Relaxed structures from a DFT study of these cases:
- interstitial O in Mo3Si (Pm-3n)
- off-center O on Si's site in Mo3Si (Pm-3n)
- off-center O on Mo's site in Mo3Si (Pm-3n)

They can include metastable forms and reference structures, such as a clean host or a free molecule. Learned potentials proposed many of the starting structures, and made any amorphous part.

A periodic cell (Mo162OSi54), relaxed in r2SCAN:
217
Lattice="14.6531 0 0 0 14.6531 0 0 0 14.6531" pbc="T T T"
Mo 6.122 2.445 0
Mo 8.531 2.445 0
Si 4.889 4.894 -0.001
Si 9.764 4.894 -0.001
Mo 1.225 7.321 0
Mo 3.671 7.335 -0.001
Mo 6.107 7.33 -0.001
Mo 8.546 7.33 -0.001
Mo 10.982 7.335 -0.001
Mo 13.428 7.321 0
Si 0 9.738 0.001
Si 4.887 9.768 0
Si 9.766 9.768 0
Mo 1.241 12.151 0.006
Mo 6.109 12.207 0.001
Mo 8.544 12.207 0.001
Mo 13.412 12.151 0.006
O 0 1.161 0.582
Mo 7.327 0 1.223
Mo 2.451 4.894 1.213
Mo 7.327 4.89 1.221
Mo 12.202 4.894 1.213
Mo 2.448 9.758 1.225
Mo 7.327 9.768 1.223
Mo 12.205 9.758 1.225
Mo 2.51 14.622 1.247
Mo 12.143 14.622 1.247
Mo 4.895 1.222 2.446
Mo 9.758 1.222 2.446
Si 7.327 2.443 2.447
Mo 4.89 3.665 2.441
Mo 9.763 3.665 2.441
Mo 0 6.099 2.443
Mo 4.887 6.108 2.444
Mo 9.766 6.108 2.444
Si 2.444 7.324 2.442
Si 7.327 7.327 2.442
Si 12.209 7.324 2.442
Mo 0 8.541 2.447
Mo 4.889 8.548 2.445
Mo 9.764 8.548 2.445
Mo 0 10.977 2.446
Mo 4.887 10.99 2.445
Mo 9.766 10.99 2.445
Si 7.327 12.211 2.446
Mo 4.887 13.431 2.444
Mo 9.766 13.431 2.444
Si 2.466 2.445 2.458
Si 12.187 2.445 2.458
Mo 0 3.67 2.47
Si 2.445 12.194 2.451
Si 12.208 12.194 2.451
Mo 0 13.411 2.491
Mo 0 1.189 2.592
Mo 2.448 4.886 3.664
Mo 7.327 4.886 3.664
Mo 12.205 4.886 3.664
Mo 2.445 9.761 3.667
Mo 7.327 9.767 3.665
Mo 12.208 9.761 3.667
Mo 2.454 14.644 3.679
Mo 12.199 14.644 3.679
Mo 7.327 14.651 3.668
Mo 1.226 2.439 4.901
Mo 3.67 2.44 4.891
Mo 6.107 2.442 4.888
Mo 8.546 2.442 4.888
Mo 10.983 2.44 4.891
Mo 13.427 2.439 4.901
Si 0 4.873 4.886
Si 4.886 4.884 4.884
Si 9.767 4.884 4.884
Mo 1.221 7.321 4.883
Mo 3.664 7.325 4.885
Mo 6.106 7.327 4.886
Mo 8.547 7.327 4.886
Mo 10.989 7.325 4.885
Mo 13.433 7.321 4.883
Si 0 9.765 4.886
Si 4.886 9.767 4.886
Si 9.767 9.767 4.886
Mo 1.224 12.2 4.896
Mo 3.664 12.207 4.89
Mo 6.106 12.209 4.887
Mo 8.547 12.209 4.887
Mo 10.989 12.207 4.89
Mo 13.429 12.2 4.896
Si 0 14.636 4.94
Si 4.89 14.65 4.889
Si 9.763 14.65 4.889
Mo 2.447 4.885 6.106
Mo 7.327 4.885 6.106
Mo 12.206 4.885 6.106
Mo 2.444 9.763 6.108
Mo 7.327 9.768 6.107
Mo 12.209 9.763 6.108
Mo 2.45 14.649 6.116
Mo 12.203 14.649 6.116
Mo 7.327 14.651 6.109
Mo 0 1.225 7.341
Mo 4.887 1.221 7.33
Mo 9.766 1.221 7.33
Si 2.444 2.442 7.329
Si 7.327 2.442 7.327
Si 12.209 2.442 7.329
Mo 0 3.669 7.331
Mo 4.886 3.663 7.327
Mo 9.767 3.663 7.327
Mo 0 6.106 7.322
Mo 4.886 6.106 7.325
Mo 9.767 6.106 7.325
Si 2.443 7.325 7.325
Si 7.327 7.327 7.326
Si 12.21 7.325 7.325
Mo 0 8.545 7.323
Mo 4.885 8.548 7.326
Mo 9.768 8.548 7.326
Mo 0 10.983 7.331
Mo 4.885 10.99 7.328
Mo 9.768 10.99 7.328
Si 2.443 12.207 7.328
Si 7.327 12.21 7.328
Si 12.21 12.207 7.328
Mo 0 13.426 7.339
Mo 4.886 13.431 7.331
Mo 9.767 13.431 7.331
Mo 7.327 0 8.55
Mo 2.445 4.887 8.544
Mo 7.327 4.886 8.546
Mo 12.208 4.887 8.544
Mo 2.444 9.767 8.547
Mo 7.327 9.77 8.547
Mo 12.209 9.767 8.547
Mo 2.445 -0.001 8.553
Mo 12.208 -0.001 8.553
Si 0 0.005 9.764
Si 4.887 0.002 9.773
Si 9.767 0.002 9.773
Mo 3.664 2.445 9.769
Mo 6.107 2.445 9.767
Mo 8.546 2.445 9.767
Mo 10.989 2.445 9.769
Mo 1.223 2.451 9.763
Mo 13.43 2.451 9.763
Si 0 4.892 9.763
Si 4.887 4.886 9.766
Si 9.766 4.886 9.766
Mo 1.222 7.329 9.763
Mo 3.664 7.328 9.764
Mo 6.106 7.329 9.766
Mo 8.547 7.329 9.766
Mo 10.989 7.328 9.764
Mo 13.432 7.329 9.763
Si 0 9.767 9.766
Si 4.886 9.769 9.768
Si 9.768 9.769 9.768
Mo 1.224 12.204 9.764
Mo 3.664 12.209 9.77
Mo 6.106 12.21 9.769
Mo 8.547 12.21 9.769
Mo 10.989 12.209 9.77
Mo 13.429 12.204 9.764
Mo 7.327 0.001 10.989
Mo 2.446 4.889 10.983
Mo 7.327 4.887 10.987
Mo 12.207 4.889 10.983
Mo 2.444 9.768 10.988
Mo 7.327 9.77 10.99
Mo 12.209 9.768 10.988
Mo 2.448 14.65 10.99
Mo 12.206 14.65 10.99
Mo 0 1.238 12.162
Mo 4.889 1.226 12.212
Mo 9.764 1.226 12.212
Si 2.444 2.448 12.204
Si 7.327 2.445 12.208
Si 12.209 2.448 12.204
Mo 0 3.679 12.195
Mo 4.889 3.668 12.21
Mo 9.764 3.668 12.21
Mo 0 6.109 12.209
Mo 4.891 6.11 12.206
Mo 9.762 6.11 12.206
Si 2.446 7.336 12.202
Si 7.327 7.329 12.209
Si 12.207 7.336 12.202
Mo 0 8.542 12.205
Mo 4.889 8.55 12.207
Mo 9.764 8.55 12.207
Mo 0 10.975 12.208
Mo 4.887 10.991 12.21
Mo 9.766 10.991 12.21
Si 2.443 12.204 12.21
Si 7.327 12.213 12.21
Si 12.21 12.204 12.21
Mo 0 13.415 12.151
Mo 4.887 13.432 12.208
Mo 9.766 13.432 12.208
Mo 7.327 0 13.432
Mo 2.459 4.924 13.414
Mo 7.327 4.891 13.43
Mo 12.194 4.924 13.414
Mo 2.448 9.757 13.431
Mo 7.327 9.769 13.431
Mo 12.206 9.757 13.431
Mo 2.461 14.649 13.437
Mo 12.192 14.649 13.437
Si 0 14.336 14.47
Mo 3.693 2.462 14.649
Mo 10.96 2.462 14.649
Mo 1.316 2.563 14.622
Mo 13.337 2.563 14.622
Si 4.897 14.65 14.648
Si 9.756 14.65 14.648
Si 0 4.883 14.651
Mo 3.673 12.2 14.651
Mo 10.98 12.2 14.651

A periodic cell (Mo162OSi54), relaxed in r2SCAN:
217
Lattice="14.6531 0 0 0 14.6531 0 0 0 14.6531" pbc="T T T"
Si 4.9 0.002 0.001
Si 9.757 0.002 0.007
Mo 6.1 2.443 0
Mo 8.538 2.442 0.002
Mo 10.98 2.451 -0.001
Si 0.001 4.9 0.002
Si 4.886 4.889 -0.001
Si 9.769 4.885 0.002
Mo 8.549 7.322 0
Mo 10.987 7.324 0.001
Mo 13.432 7.328 0
Si 0.007 9.757 0.002
Si 4.89 9.765 0
Si 9.767 9.764 0
Mo 13.415 12.148 0.013
Mo 3.68 12.203 0.008
Mo 6.111 12.205 0.003
Mo 8.544 12.211 -0.001
Mo 10.976 12.202 -0.001
O 0.724 0.724 0.724
Mo 2.443 4.893 1.207
Mo 7.326 4.884 1.221
Mo 12.206 4.89 1.232
Mo 2.448 9.762 1.223
Mo 7.33 9.764 1.222
Mo 12.208 9.76 1.223
Mo 2.564 14.599 1.229
Mo 12.186 14.639 1.235
Mo 7.332 14.651 1.226
Mo 4.893 1.207 2.443
Mo 9.762 1.223 2.448
Si 7.322 2.44 2.443
Mo 4.89 3.661 2.442
Mo 9.764 3.664 2.445
Mo 0 6.1 2.443
Mo 4.887 6.104 2.443
Mo 9.765 6.106 2.445
Si 2.443 7.322 2.44
Si 7.327 7.324 2.443
Si 12.211 7.324 2.443
Mo 0.002 8.538 2.442
Mo 4.887 8.541 2.444
Mo 9.768 8.545 2.445
Mo 4.893 10.979 2.447
Mo 9.77 10.986 2.445
Si 2.452 12.194 2.442
Si 7.34 12.202 2.446
Si 12.196 12.207 2.446
Mo 9.763 13.43 2.449
Si 12.194 2.442 2.452
Si 2.473 2.473 2.473
Mo 14.645 3.654 2.47
Mo -0.001 10.98 2.451
Mo 4.93 13.408 2.463
Mo 14.633 13.393 2.508
Mo 14.599 1.229 2.564
Mo 12.203 0.008 3.68
Mo 2.442 4.89 3.661
Mo 7.325 4.884 3.664
Mo 12.207 4.889 3.671
Mo 2.445 9.764 3.664
Mo 7.329 9.764 3.665
Mo 12.212 9.765 3.664
Mo 2.47 14.645 3.654
Mo 7.335 14.651 3.671
Si 0.002 0.001 4.9
Si 4.889 -0.001 4.886
Si 9.765 0 4.89
Mo 1.207 2.443 4.893
Mo 3.661 2.442 4.89
Mo 6.104 2.443 4.887
Mo 8.541 2.444 4.887
Mo 10.979 2.447 4.893
Mo 13.408 2.463 4.93
Si -0.001 4.886 4.889
Si 4.883 4.883 4.883
Si 9.764 4.887 4.887
Mo 1.221 7.326 4.884
Mo 3.664 7.325 4.884
Mo 6.106 7.324 4.885
Mo 8.548 7.326 4.886
Mo 10.989 7.328 4.886
Mo 13.431 7.327 4.886
Si 0.002 9.769 4.885
Si 4.887 9.764 4.887
Si 9.77 9.767 4.886
Mo 1.232 12.206 4.89
Mo 3.671 12.207 4.889
Mo 6.113 12.203 4.894
Mo 8.55 12.207 4.89
Mo 10.992 12.211 4.888
Mo 13.434 12.209 4.889
Mo 2.443 0 6.1
Mo 12.205 0.003 6.111
Mo 2.443 4.887 6.104
Mo 7.324 4.885 6.106
Mo 12.203 4.894 6.113
Mo 2.445 9.765 6.106
Mo 7.329 9.766 6.107
Mo 12.21 9.767 6.106
Mo 7.326 14.651 6.109
Mo 4.884 1.221 7.326
Mo 9.764 1.222 7.33
Mo 14.651 1.226 7.332
Si 2.44 2.443 7.322
Si 7.324 2.443 7.327
Si 12.202 2.446 7.34
Mo 4.884 3.664 7.325
Mo 9.764 3.665 7.329
Mo 14.651 3.671 7.335
Mo 4.885 6.106 7.324
Mo 9.766 6.107 7.329
Mo 14.651 6.109 7.326
Si 2.443 7.327 7.324
Si 7.326 7.326 7.326
Si 12.21 7.33 7.329
Mo 0 8.549 7.322
Mo 4.886 8.548 7.326
Mo 9.768 8.548 7.327
Mo 0.001 10.987 7.324
Mo 4.886 10.989 7.328
Mo 9.769 10.989 7.328
Si 2.443 12.211 7.324
Si 7.329 12.21 7.33
Si 12.21 12.208 7.323
Mo 0 13.432 7.328
Mo 4.886 13.431 7.327
Mo 9.769 13.432 7.328
Mo 2.442 0.002 8.538
Mo 7.322 0 8.549
Mo 12.211 -0.001 8.544
Mo 2.444 4.887 8.541
Mo 7.326 4.886 8.548
Mo 12.207 4.89 8.55
Mo 2.445 9.768 8.545
Mo 7.327 9.768 8.548
Mo 12.21 9.767 8.548
Si 0.002 0.007 9.757
Si 4.885 0.002 9.769
Si 9.764 0 9.767
Mo 1.223 2.448 9.762
Mo 3.664 2.445 9.764
Mo 6.106 2.445 9.765
Mo 8.545 2.445 9.768
Mo 10.986 2.445 9.77
Mo 13.43 2.449 9.763
Si 0 4.89 9.765
Si 4.887 4.887 9.764
Si 9.767 4.886 9.77
Mo 1.222 7.33 9.764
Mo 3.665 7.329 9.764
Mo 6.107 7.329 9.766
Mo 8.548 7.327 9.768
Mo 10.989 7.328 9.769
Mo 13.432 7.328 9.769
Si 0 9.767 9.764
Si 4.886 9.77 9.767
Si 9.768 9.768 9.768
Mo 1.223 12.208 9.76
Mo 3.664 12.212 9.765
Mo 6.106 12.21 9.767
Mo 8.548 12.21 9.767
Mo 10.99 12.209 9.767
Mo 13.43 12.204 9.756
Mo 2.451 -0.001 10.98
Mo 7.324 0.001 10.987
Mo 12.202 -0.001 10.976
Mo 2.447 4.893 10.979
Mo 7.328 4.886 10.989
Mo 12.211 4.888 10.992
Mo 2.445 9.77 10.986
Mo 7.328 9.769 10.989
Mo 12.209 9.767 10.99
Mo 0.013 13.415 12.148
Mo 4.89 1.232 12.206
Mo 9.76 1.223 12.208
Mo 14.639 1.235 12.186
Si 7.324 2.443 12.211
Si 12.207 2.446 12.196
Si 2.442 2.452 12.194
Mo 0.008 3.68 12.203
Mo 4.889 3.671 12.207
Mo 9.765 3.664 12.212
Mo 0.003 6.111 12.205
Mo 4.894 6.113 12.203
Mo 9.767 6.106 12.21
Si 2.446 7.34 12.202
Si 7.33 7.329 12.21
Si 12.208 7.323 12.21
Mo -0.001 8.544 12.211
Mo 4.89 8.55 12.207
Mo 9.767 8.548 12.21
Mo -0.001 10.976 12.202
Mo 4.888 10.992 12.211
Mo 9.767 10.99 12.209
Si 2.446 12.196 12.207
Si 7.323 12.21 12.208
Si 12.208 12.208 12.208
Mo 4.889 13.434 12.209
Mo 9.756 13.43 12.204
Mo 7.328 0 13.432
Mo 12.148 0.013 13.415
Mo 2.463 4.93 13.408
Mo 7.327 4.886 13.431
Mo 12.209 4.889 13.434
Mo 2.449 9.763 13.43
Mo 7.328 9.769 13.432
Mo 12.204 9.756 13.43
Mo 2.508 14.633 13.393
Si 14.418 14.418 14.418
Mo 3.654 2.47 14.645
Mo 13.393 2.508 14.633
Mo 1.229 2.564 14.599
Mo 1.235 12.186 14.639
Mo 1.226 7.332 14.651
Mo 3.671 7.335 14.651
Mo 6.109 7.326 14.651

A periodic cell (Mo162OSi53), relaxed in r2SCAN:
216
Lattice="14.6531 0 0 0 14.6531 0 0 0 14.6531" pbc="T T T"
Si 4.88 0.004 0.005
Si 9.773 0.004 0.005
Mo 6.103 2.442 0
Mo 8.55 2.442 0
Mo 3.656 2.452 0
Mo 10.997 2.452 0
Si 0 4.86 0.001
Si 4.885 4.882 0
Si 9.768 4.882 0
Mo 1.219 7.327 -0.001
Mo 3.665 7.317 0
Mo 6.105 7.322 0
Mo 8.548 7.322 0
Mo 10.989 7.317 0
Mo 13.434 7.327 -0.001
Si 0 9.801 0
Si 4.889 9.759 0
Si 9.764 9.759 0
Mo 3.69 12.187 0.003
Mo 6.119 12.214 0.002
Mo 8.534 12.214 0.002
Mo 10.963 12.187 0.003
Mo 2.463 0.012 1.218
Mo 7.327 0.003 1.222
Mo 12.19 0.012 1.218
Mo 2.44 4.884 1.22
Mo 7.327 4.882 1.222
Mo 12.213 4.884 1.22
Mo 2.452 9.745 1.226
Mo 12.201 9.745 1.226
Mo 7.327 9.763 1.222
Mo 0 1.214 2.415
Mo 4.885 1.219 2.444
Mo 9.768 1.219 2.444
Si 2.44 2.446 2.439
Si 7.327 2.44 2.442
Si 12.213 2.446 2.439
Mo 0 3.653 2.444
Mo 4.885 3.661 2.443
Mo 9.768 3.661 2.443
Mo 0 6.102 2.442
Mo 4.885 6.104 2.444
Mo 9.768 6.104 2.444
Si 2.44 7.317 2.445
Si 7.327 7.324 2.443
Si 12.213 7.317 2.445
Mo 0 8.549 2.435
Mo 4.886 8.543 2.444
Mo 9.767 8.543 2.444
Mo 0 11.001 2.439
Mo 4.888 10.986 2.443
Mo 9.765 10.986 2.443
Si 2.446 12.208 2.435
Si 7.327 12.21 2.446
Si 12.207 12.208 2.435
Mo 0 13.449 2.436
Mo 4.892 13.426 2.445
Mo 9.761 13.426 2.445
Mo 2.452 0.005 3.653
Mo 7.327 0 3.665
Mo 12.201 0.005 3.653
Mo 2.442 4.883 3.665
Mo 7.327 4.883 3.664
Mo 12.211 4.883 3.665
Mo 2.442 9.769 3.665
Mo 7.327 9.767 3.665
Mo 12.211 9.769 3.665
Si 0 0.009 4.857
Si 4.884 0 4.884
Si 9.77 0 4.884
Mo 1.221 2.445 4.886
Mo 3.664 2.442 4.884
Mo 6.106 2.443 4.886
Mo 8.547 2.443 4.886
Mo 10.989 2.442 4.884
Mo 13.432 2.445 4.886
Si 0 4.885 4.882
Si 4.883 4.884 4.885
Si 9.77 4.884 4.885
Mo 1.22 7.327 4.885
Mo 3.662 7.328 4.886
Mo 6.105 7.325 4.886
Mo 8.548 7.325 4.886
Mo 10.991 7.328 4.886
Mo 13.433 7.327 4.885
Si 0 9.774 4.878
Si 4.884 9.769 4.885
Si 9.769 9.769 4.885
Mo 1.22 12.218 4.872
Mo 3.662 12.212 4.884
Mo 6.106 12.21 4.887
Mo 8.547 12.21 4.887
Mo 10.991 12.212 4.884
Mo 13.433 12.218 4.872
Mo 2.438 0.002 6.102
Mo 7.327 0.001 6.106
Mo 12.215 0.002 6.102
Mo 2.441 4.887 6.106
Mo 7.327 4.884 6.106
Mo 12.212 4.887 6.106
Mo 2.441 9.773 6.106
Mo 7.327 9.77 6.106
Mo 12.212 9.773 6.106
Mo 0 1.221 7.331
Mo 4.883 1.221 7.327
Mo 9.77 1.221 7.327
Si 2.441 2.443 7.324
Si 7.327 2.442 7.327
Si 12.212 2.443 7.324
Mo 0 3.664 7.326
Mo 4.883 3.664 7.326
Mo 9.77 3.664 7.326
Mo 0 6.109 7.324
Mo 4.884 6.106 7.326
Mo 9.769 6.106 7.326
Si 2.441 7.33 7.327
Si 7.327 7.328 7.326
Si 12.212 7.33 7.327
Mo 4.883 8.549 7.327
Mo 9.77 8.549 7.327
Mo 0 8.552 7.327
Mo 0 10.995 7.326
Mo 4.884 10.991 7.326
Mo 9.769 10.991 7.326
Si 2.438 12.216 7.327
Si 7.327 12.213 7.327
Si 12.215 12.216 7.327
Mo 0 13.437 7.32
Mo 4.881 13.432 7.326
Mo 9.772 13.432 7.326
Mo 2.439 0.002 8.547
Mo 7.327 0.001 8.547
Mo 12.214 0.002 8.547
Mo 2.441 4.887 8.545
Mo 7.327 4.885 8.547
Mo 12.212 4.887 8.545
Mo 2.443 9.774 8.548
Mo 7.327 9.771 8.548
Mo 12.21 9.774 8.548
Si 4.883 0.001 9.77
Si 9.77 0.001 9.77
Mo 1.222 2.445 9.764
Mo 3.662 2.444 9.768
Mo 6.106 2.443 9.768
Mo 8.547 2.443 9.768
Mo 10.991 2.444 9.768
Mo 13.431 2.445 9.764
Si 0 4.889 9.766
Si 4.884 4.885 9.768
Si 9.769 4.885 9.768
Mo 1.22 7.331 9.769
Mo 3.663 7.328 9.767
Mo 6.105 7.326 9.767
Mo 8.548 7.326 9.767
Mo 10.99 7.328 9.767
Mo 13.433 7.331 9.769
Si 0 9.777 9.772
Si 4.885 9.77 9.769
Si 9.768 9.77 9.769
Mo 1.22 12.218 9.782
Mo 3.667 12.214 9.769
Mo 6.106 12.212 9.767
Mo 8.547 12.212 9.767
Mo 10.986 12.214 9.769
Mo 13.433 12.218 9.782
Si 0 14.642 9.798
Mo 2.447 0.005 10.997
Mo 7.327 0 10.989
Mo 12.206 0.005 10.997
Mo 2.443 4.887 10.986
Mo 7.327 4.885 10.989
Mo 12.21 4.887 10.986
Mo 2.445 9.769 10.988
Mo 7.327 9.767 10.99
Mo 12.208 9.769 10.988
Mo 4.883 1.22 12.211
Mo 9.77 1.22 12.211
Mo 0 1.252 12.196
Si 7.327 2.44 12.211
Si 2.443 2.451 12.21
Si 12.21 2.451 12.21
Mo 0 3.676 12.202
Mo 4.887 3.662 12.21
Mo 9.766 3.662 12.21
Mo 0 6.112 12.213
Mo 4.885 6.105 12.209
Mo 9.768 6.105 12.209
Si 2.441 7.322 12.209
Si 7.327 7.325 12.211
Si 12.212 7.322 12.209
Mo 4.886 8.544 12.21
Mo 9.767 8.544 12.21
Mo 0 8.557 12.215
Mo 0 10.999 12.202
Mo 4.891 10.987 12.212
Mo 9.762 10.987 12.212
Si 2.453 12.206 12.202
Si 7.327 12.211 12.208
Si 12.2 12.206 12.202
Mo 4.89 13.428 12.211
Mo 9.763 13.428 12.211
Mo 0 13.486 12.311
Mo 2.484 0.019 13.434
Mo 7.327 0.002 13.432
Mo 12.169 0.019 13.434
Mo 2.442 4.887 13.431
Mo 7.327 4.882 13.431
Mo 12.211 4.887 13.431
Mo 2.45 9.754 13.434
Mo 7.327 9.764 13.431
Mo 12.203 9.754 13.434
O 0 13.688 14.382
Mo 1.21 2.421 14.647
Mo 13.443 2.421 14.647
Mo 1.299 12.164 14.638
Mo 13.354 12.164 14.638

A periodic cell (Mo162OSi53), relaxed in r2SCAN:
216
Lattice="14.6531 0 0 0 14.6531 0 0 0 14.6531" pbc="T T T"
Mo 1.299 2.489 0.015
Mo 13.354 2.489 0.015
Si 0 4.852 0
Si 4.889 4.894 0
Si 9.764 4.894 0
Mo 1.219 7.326 0.001
Mo 3.665 7.336 0
Mo 6.105 7.331 0
Mo 8.548 7.331 0
Mo 10.989 7.336 0
Mo 13.434 7.326 0.001
Si 0 9.793 -0.001
Si 4.885 9.771 0
Si 9.768 9.771 0
Mo 1.21 12.232 0.006
Mo 3.656 12.201 0
Mo 6.103 12.211 0
Mo 8.55 12.211 0
Mo 10.997 12.201 0
Mo 13.443 12.232 0.006
O 0 0.965 0.273
Mo 2.45 4.899 1.219
Mo 7.327 4.89 1.222
Mo 12.203 4.899 1.219
Mo 2.442 9.766 1.222
Mo 7.327 9.771 1.222
Mo 12.211 9.766 1.222
Mo 2.484 14.634 1.219
Mo 12.169 14.634 1.219
Mo 7.327 14.651 1.221
Mo 0 1.167 2.343
Mo 4.89 1.225 2.442
Mo 9.763 1.225 2.442
Si 7.327 2.442 2.445
Mo 4.891 3.666 2.441
Mo 9.762 3.666 2.441
Mo 0 6.096 2.439
Mo 4.886 6.109 2.443
Mo 9.767 6.109 2.443
Si 2.441 7.331 2.444
Si 7.327 7.328 2.442
Si 12.212 7.331 2.444
Mo 0 8.541 2.44
Mo 4.885 8.548 2.444
Mo 9.768 8.548 2.444
Mo 4.887 10.991 2.443
Mo 9.766 10.991 2.443
Si 2.443 12.202 2.443
Si 7.327 12.213 2.442
Si 12.21 12.202 2.443
Mo 4.883 13.433 2.442
Mo 9.77 13.433 2.442
Si 2.453 2.447 2.452
Si 12.2 2.447 2.452
Mo 0 3.654 2.451
Mo 0 10.977 2.451
Mo 0 13.401 2.457
Mo 7.327 0 3.664
Mo 2.445 4.884 3.665
Mo 7.327 4.886 3.664
Mo 12.208 4.884 3.665
Mo 2.443 9.766 3.667
Mo 7.327 9.768 3.664
Mo 12.21 9.766 3.667
Mo 2.447 14.648 3.656
Mo 12.206 14.648 3.656
Si 0 0.012 4.855
Si 4.883 -0.001 4.884
Si 9.77 -0.001 4.884
Mo 1.22 2.435 4.871
Mo 3.667 2.439 4.884
Mo 6.106 2.441 4.886
Mo 8.547 2.441 4.886
Mo 10.986 2.439 4.884
Mo 13.433 2.435 4.871
Si 0 4.876 4.881
Si 4.885 4.883 4.885
Si 9.768 4.883 4.885
Mo 1.22 7.322 4.884
Mo 3.663 7.325 4.886
Mo 6.105 7.327 4.886
Mo 8.548 7.327 4.886
Mo 10.99 7.325 4.886
Mo 13.433 7.322 4.884
Si 0 9.764 4.887
Si 4.884 9.768 4.885
Si 9.769 9.768 4.885
Mo 1.222 12.208 4.889
Mo 3.662 12.209 4.885
Mo 6.106 12.21 4.885
Mo 8.547 12.21 4.885
Mo 10.991 12.209 4.885
Mo 13.431 12.208 4.889
Mo 7.327 -0.001 6.106
Mo 2.443 4.879 6.105
Mo 7.327 4.883 6.105
Mo 12.21 4.879 6.105
Mo 2.441 9.766 6.108
Mo 7.327 9.769 6.106
Mo 12.212 9.766 6.108
Mo 2.439 14.651 6.106
Mo 12.214 14.651 6.106
Mo 0 1.216 7.333
Mo 4.881 1.221 7.327
Mo 9.772 1.221 7.327
Si 2.438 2.437 7.326
Si 7.327 2.44 7.327
Si 12.215 2.437 7.326
Mo 0 3.658 7.327
Mo 4.884 3.662 7.327
Mo 9.769 3.662 7.327
Mo 0 6.101 7.326
Mo 4.883 6.104 7.326
Mo 9.77 6.104 7.326
Si 2.441 7.323 7.326
Si 7.327 7.325 7.327
Si 12.212 7.323 7.326
Mo 0 8.544 7.329
Mo 4.884 8.547 7.327
Mo 9.769 8.547 7.327
Mo 0 10.989 7.327
Mo 4.883 10.989 7.327
Mo 9.77 10.989 7.327
Si 2.441 12.21 7.329
Si 7.327 12.211 7.326
Si 12.212 12.21 7.329
Mo 0 13.432 7.322
Mo 4.883 13.432 7.326
Mo 9.77 13.432 7.326
Mo 7.327 -0.001 8.547
Mo 2.441 4.881 8.547
Mo 7.327 4.884 8.547
Mo 12.212 4.881 8.547
Mo 2.441 9.766 8.547
Mo 7.327 9.769 8.547
Mo 12.212 9.766 8.547
Mo 2.438 14.651 8.551
Mo 12.215 14.651 8.551
Si 4.884 0 9.769
Si 9.77 0 9.769
Mo 1.22 2.435 9.781
Mo 3.662 2.441 9.769
Mo 6.106 2.443 9.766
Mo 8.547 2.443 9.766
Mo 10.991 2.441 9.769
Mo 13.433 2.435 9.781
Si 0 4.88 9.775
Si 4.884 4.884 9.768
Si 9.769 4.884 9.768
Mo 1.22 7.326 9.768
Mo 3.662 7.325 9.767
Mo 6.105 7.328 9.767
Mo 8.548 7.328 9.767
Mo 10.991 7.325 9.767
Mo 13.433 7.326 9.768
Si 0 9.769 9.771
Si 4.883 9.769 9.768
Si 9.77 9.769 9.768
Mo 1.221 12.208 9.767
Mo 3.664 12.211 9.769
Mo 6.106 12.21 9.767
Mo 8.547 12.21 9.767
Mo 10.989 12.211 9.769
Mo 13.432 12.208 9.767
Si 0 14.644 9.796
Mo 7.327 0 10.989
Mo 2.442 4.884 10.988
Mo 7.327 4.886 10.988
Mo 12.211 4.884 10.988
Mo 2.442 9.77 10.988
Mo 7.327 9.77 10.989
Mo 12.211 9.77 10.988
Mo 2.452 14.648 11
Mo 12.201 14.648 11
Mo 0 1.205 12.216
Mo 4.892 1.227 12.208
Mo 9.761 1.227 12.208
Si 2.446 2.445 12.218
Si 7.327 2.443 12.207
Si 12.207 2.445 12.218
Mo 0 3.652 12.214
Mo 4.888 3.667 12.21
Mo 9.765 3.667 12.21
Mo 0 6.104 12.218
Mo 4.886 6.11 12.209
Mo 9.767 6.11 12.209
Si 2.44 7.336 12.208
Si 7.327 7.329 12.21
Si 12.213 7.336 12.208
Mo 4.885 8.549 12.209
Mo 9.768 8.549 12.209
Mo 0 8.551 12.211
Mo 0 11.001 12.209
Mo 4.885 10.992 12.21
Mo 9.768 10.992 12.21
Si 2.44 12.208 12.214
Si 7.327 12.213 12.211
Si 12.213 12.208 12.214
Mo 0 13.44 12.238
Mo 4.885 13.434 12.21
Mo 9.768 13.434 12.21
Mo 2.452 4.908 13.427
Mo 7.327 4.89 13.431
Mo 12.201 4.908 13.427
Mo 2.44 9.769 13.433
Mo 7.327 9.771 13.431
Mo 12.213 9.769 13.433
Mo 2.463 14.641 13.435
Mo 12.19 14.641 13.435
Mo 7.327 14.65 13.431
Si 4.88 14.649 14.648
Si 9.773 14.649 14.648
Mo 6.119 2.44 14.651
Mo 8.534 2.44 14.651
Mo 3.69 2.466 14.65
Mo 10.963 2.466 14.65
